Relaxed surfaces of Cd17Tl2 (R-3m)

Miller indices refer to the conventional cell with roughly a = 10.4 Å, c = 15.1 Å. A slab's termination, or an adsorbate's site, needn't be the most stable one. Unless it was free, the lattice is the bulk crystal's, which may come from another functional.

A (01-12) slab (34 Cd and 4 Tl atoms), relaxed in RPBE with the first 16 atoms held:
38
Lattice="8.001 0 0 0 10.669 0 0 0 26.1935" pbc="T T F"
Cd 4.047 2.566 11.343
Cd 4.047 8.103 11.343
Cd 6.093 5.335 11.38
Cd 5.601 0 11.79
Cd 1.226 3.75 11.9
Cd 1.226 6.919 11.9
Tl 1.54 0 12.046
Cd 6.669 2.667 13.097
Cd 6.669 8.002 13.097
Tl 3.798 5.335 14.148
Cd 4.112 1.585 14.293
Cd 4.112 9.084 14.293
Cd 7.738 5.335 14.404
Cd 7.246 0 14.814
Cd 1.291 2.769 14.85
Cd 1.291 7.9 14.85
Cd 3.888 2.663 8.121
Cd 6.195 4.303 8.096
Tl 5.057 10.374 8.267
Cd 1.098 3.49 8.466
Cd 5.355 7.158 8.646
Cd 0.323 6.329 8.696
Cd 2.45 8.332 8.715
Cd 1.719 0.557 8.777
Cd 3.192 5.309 9.939
Cd 7.08 1.899 9.987
Cd 7.555 9.011 9.958
Cd 5.784 3.677 16.236
Cd 6.259 7.233 16.207
Cd 2.146 10.644 16.254
Cd 3.619 5.892 17.417
Cd 5.015 0.995 17.498
Cd 7.984 1.824 17.548
Cd 2.888 2.997 17.479
Cd 4.239 8.825 17.727
Tl 0.281 5.04 17.927
Cd 1.45 7.998 18.072
Cd 7.144 9.638 18.097

A (01-12) slab with H added as an adsorbate (34 Cd, 1 H and 4 Tl atoms), relaxed in RPBE with the first 27 atoms held:
39
Lattice="8.001 0 0 0 10.669 0 0 0 26.1935" pbc="T T F"
Cd 6.195 4.303 6.846
Cd 3.888 2.663 6.871
Tl 5.057 10.374 7.017
Cd 1.098 3.49 7.216
Cd 0.323 6.329 7.446
Cd 5.355 7.158 7.396
Cd 1.719 0.557 7.527
Cd 2.45 8.332 7.465
Cd 7.08 1.899 8.737
Cd 3.192 5.309 8.689
Cd 7.555 9.011 8.708
Cd 4.047 2.566 10.093
Cd 6.093 5.335 10.13
Cd 4.047 8.103 10.093
Cd 5.601 0 10.54
Cd 1.226 3.75 10.65
Cd 1.226 6.919 10.65
Tl 1.54 0 10.796
Cd 6.669 2.667 11.847
Cd 6.669 8.002 11.847
Tl 3.798 5.335 12.898
Cd 4.112 1.585 13.043
Cd 4.112 9.084 13.043
Cd 7.738 5.335 13.154
Cd 7.246 0 13.564
Cd 1.291 2.769 13.6
Cd 1.291 7.9 13.6
Cd 5.899 3.657 14.947
Cd 6.367 7.373 14.921
Cd 2.185 10.667 14.952
Cd 2.996 3.083 16.114
Cd 3.894 5.926 16.221
Cd 5.083 1.108 16.387
Cd 0.119 1.9 16.374
Tl 0.436 5.096 16.517
Cd 4.349 8.931 16.459
Cd 1.646 7.963 16.685
Cd 7.202 9.808 16.82
H 0.357 8.764 17.901

A (01-12) slab (34 Cd and 4 Tl atoms), relaxed in RPBE with the first 27 atoms held:
38
Lattice="8.001 0 0 0 10.669 0 0 0 26.1935" pbc="T T F"
Cd 6.195 4.303 6.846
Cd 3.888 2.663 6.871
Tl 5.057 10.374 7.017
Cd 1.098 3.49 7.216
Cd 0.323 6.329 7.446
Cd 5.355 7.158 7.396
Cd 1.719 0.557 7.527
Cd 2.45 8.332 7.465
Cd 7.08 1.899 8.737
Cd 3.192 5.309 8.689
Cd 7.555 9.011 8.708
Cd 4.047 2.566 10.093
Cd 6.093 5.335 10.13
Cd 4.047 8.103 10.093
Cd 5.601 0 10.54
Cd 1.226 3.75 10.65
Cd 1.226 6.919 10.65
Tl 1.54 0 10.796
Cd 6.669 2.667 11.847
Cd 6.669 8.002 11.847
Tl 3.798 5.335 12.898
Cd 4.112 1.585 13.043
Cd 4.112 9.084 13.043
Cd 7.738 5.335 13.154
Cd 7.246 0 13.564
Cd 1.291 2.769 13.6
Cd 1.291 7.9 13.6
Cd 2.157 10.64 14.93
Cd 5.881 3.72 15.033
Cd 6.352 7.327 14.998
Cd 5.141 0.981 16.081
Cd 3.003 2.985 16.136
Cd 3.789 5.898 16.242
Cd 0.087 1.808 16.373
Tl 0.483 5.054 16.493
Cd 4.261 8.881 16.486
Cd 1.487 8.021 16.796
Cd 7.191 9.666 17.009

A (01-12) slab with OH added as an adsorbate (34 Cd, 1 H, 1 O and 4 Tl atoms), relaxed in RPBE with the first 27 atoms held:
40
Lattice="8.001 0 0 0 10.669 0 0 0 26.1935" pbc="T T F"
Cd 6.195 4.303 6.846
Cd 3.888 2.663 6.871
Tl 5.057 10.374 7.017
Cd 1.098 3.49 7.216
Cd 0.323 6.329 7.446
Cd 5.355 7.158 7.396
Cd 1.719 0.557 7.527
Cd 2.45 8.332 7.465
Cd 7.08 1.899 8.737
Cd 3.192 5.309 8.689
Cd 7.555 9.011 8.708
Cd 4.047 2.566 10.093
Cd 6.093 5.335 10.13
Cd 4.047 8.103 10.093
Cd 5.601 0 10.54
Cd 1.226 3.75 10.65
Cd 1.226 6.919 10.65
Tl 1.54 0 10.796
Cd 6.669 2.667 11.847
Cd 6.669 8.002 11.847
Tl 3.798 5.335 12.898
Cd 4.112 1.585 13.043
Cd 4.112 9.084 13.043
Cd 7.738 5.335 13.154
Cd 7.246 0 13.564
Cd 1.291 2.769 13.6
Cd 1.291 7.9 13.6
Cd 2.016 0.007 14.588
Cd 6.707 8.076 15.307
Cd 5.887 5.228 15.625
Cd 6.825 2.359 15.655
Cd 3.864 3.067 15.745
Cd 3.772 7.402 15.772
Cd 4.629 10.556 15.954
Tl 1.141 5.315 16.289
Cd 1.431 8.663 17.026
Cd 1.235 1.345 17.236
Cd 6.989 10.234 17.557
O 2.686 2.965 17.733
H 3.273 2.773 18.485

A (01-12) slab with OH added as an adsorbate (34 Cd, 1 H, 1 O and 4 Tl atoms), relaxed in RPBE with the first 27 atoms held:
40
Lattice="8.001 0 0 0 10.669 0 0 0 26.1935" pbc="T T F"
Cd 6.195 4.303 6.846
Cd 3.888 2.663 6.871
Tl 5.057 10.374 7.017
Cd 1.098 3.49 7.216
Cd 0.323 6.329 7.446
Cd 5.355 7.158 7.396
Cd 1.719 0.557 7.527
Cd 2.45 8.332 7.465
Cd 7.08 1.899 8.737
Cd 3.192 5.309 8.689
Cd 7.555 9.011 8.708
Cd 4.047 2.566 10.093
Cd 6.093 5.335 10.13
Cd 4.047 8.103 10.093
Cd 5.601 0 10.54
Cd 1.226 3.75 10.65
Cd 1.226 6.919 10.65
Tl 1.54 0 10.796
Cd 6.669 2.667 11.847
Cd 6.669 8.002 11.847
Tl 3.798 5.335 12.898
Cd 4.112 1.585 13.043
Cd 4.112 9.084 13.043
Cd 7.738 5.335 13.154
Cd 7.246 0 13.564
Cd 1.291 2.769 13.6
Cd 1.291 7.9 13.6
Cd 2.082 0.013 14.471
Cd 6.399 8.168 15.199
Cd 6.701 2.48 15.369
Cd 5.764 5.306 15.627
Cd 3.784 3.045 15.734
Cd 3.479 7.267 15.766
Tl 0.954 5.292 16.344
Cd 0.907 8.694 16.885
Cd 3.703 10.065 17.011
Cd 1.021 1.25 17.092
Cd 6.474 10.597 17.174
O 2.422 2.954 17.59
H 2.927 2.846 18.415

A (01-12) slab with N added as an adsorbate (34 Cd, 1 N and 4 Tl atoms), relaxed in RPBE with the first 27 atoms held:
39
Lattice="8.001 0 0 0 10.669 0 0 0 26.1935" pbc="T T F"
Cd 6.195 4.303 6.846
Cd 3.888 2.663 6.871
Tl 5.057 10.374 7.017
Cd 1.098 3.49 7.216
Cd 0.323 6.329 7.446
Cd 5.355 7.158 7.396
Cd 1.719 0.557 7.527
Cd 2.45 8.332 7.465
Cd 7.08 1.899 8.737
Cd 3.192 5.309 8.689
Cd 7.555 9.011 8.708
Cd 4.047 2.566 10.093
Cd 6.093 5.335 10.13
Cd 4.047 8.103 10.093
Cd 5.601 0 10.54
Cd 1.226 3.75 10.65
Cd 1.226 6.919 10.65
Tl 1.54 0 10.796
Cd 6.669 2.667 11.847
Cd 6.669 8.002 11.847
Tl 3.798 5.335 12.898
Cd 4.112 1.585 13.043
Cd 4.112 9.084 13.043
Cd 7.738 5.335 13.154
Cd 7.246 0 13.564
Cd 1.291 2.769 13.6
Cd 1.291 7.9 13.6
Cd 2.059 10.627 14.635
Cd 5.914 3.229 14.892
Cd 3.904 7.515 15.706
Cd 1.228 5.86 15.796
N 6.816 10.401 15.826
Cd 7.33 8.313 16.068
Cd 4.668 10.579 16.079
Cd 6.38 5.637 16.548
Cd 7.846 1.458 16.687
Cd 3.684 4.596 16.823
Cd 2.742 1.862 16.969
Tl 0.772 3.959 18.46

A (01-12) slab with N added as an adsorbate (34 Cd, 1 N and 4 Tl atoms), relaxed in RPBE with the first 27 atoms held:
39
Lattice="8.001 0 0 0 10.669 0 0 0 26.1935" pbc="T T F"
Cd 6.195 4.303 6.846
Cd 3.888 2.663 6.871
Tl 5.057 10.374 7.017
Cd 1.098 3.49 7.216
Cd 0.323 6.329 7.446
Cd 5.355 7.158 7.396
Cd 1.719 0.557 7.527
Cd 2.45 8.332 7.465
Cd 7.08 1.899 8.737
Cd 3.192 5.309 8.689
Cd 7.555 9.011 8.708
Cd 4.047 2.566 10.093
Cd 6.093 5.335 10.13
Cd 4.047 8.103 10.093
Cd 5.601 0 10.54
Cd 1.226 3.75 10.65
Cd 1.226 6.919 10.65
Tl 1.54 0 10.796
Cd 6.669 2.667 11.847
Cd 6.669 8.002 11.847
Tl 3.798 5.335 12.898
Cd 4.112 1.585 13.043
Cd 4.112 9.084 13.043
Cd 7.738 5.335 13.154
Cd 7.246 0 13.564
Cd 1.291 2.769 13.6
Cd 1.291 7.9 13.6
Cd 2.102 10.653 14.517
Cd 6.443 7.937 15.105
Cd 5.984 4.915 15.49
Cd 5.732 1.584 15.687
N 1.463 3.33 15.864
Cd 3.593 3.459 15.948
Cd 3.64 6.933 15.877
Cd 0.567 1.536 16.699
Cd 1.224 8.56 16.722
Cd 3.996 9.879 16.833
Tl 0.729 5.33 16.934
Cd 6.84 10.004 17.437
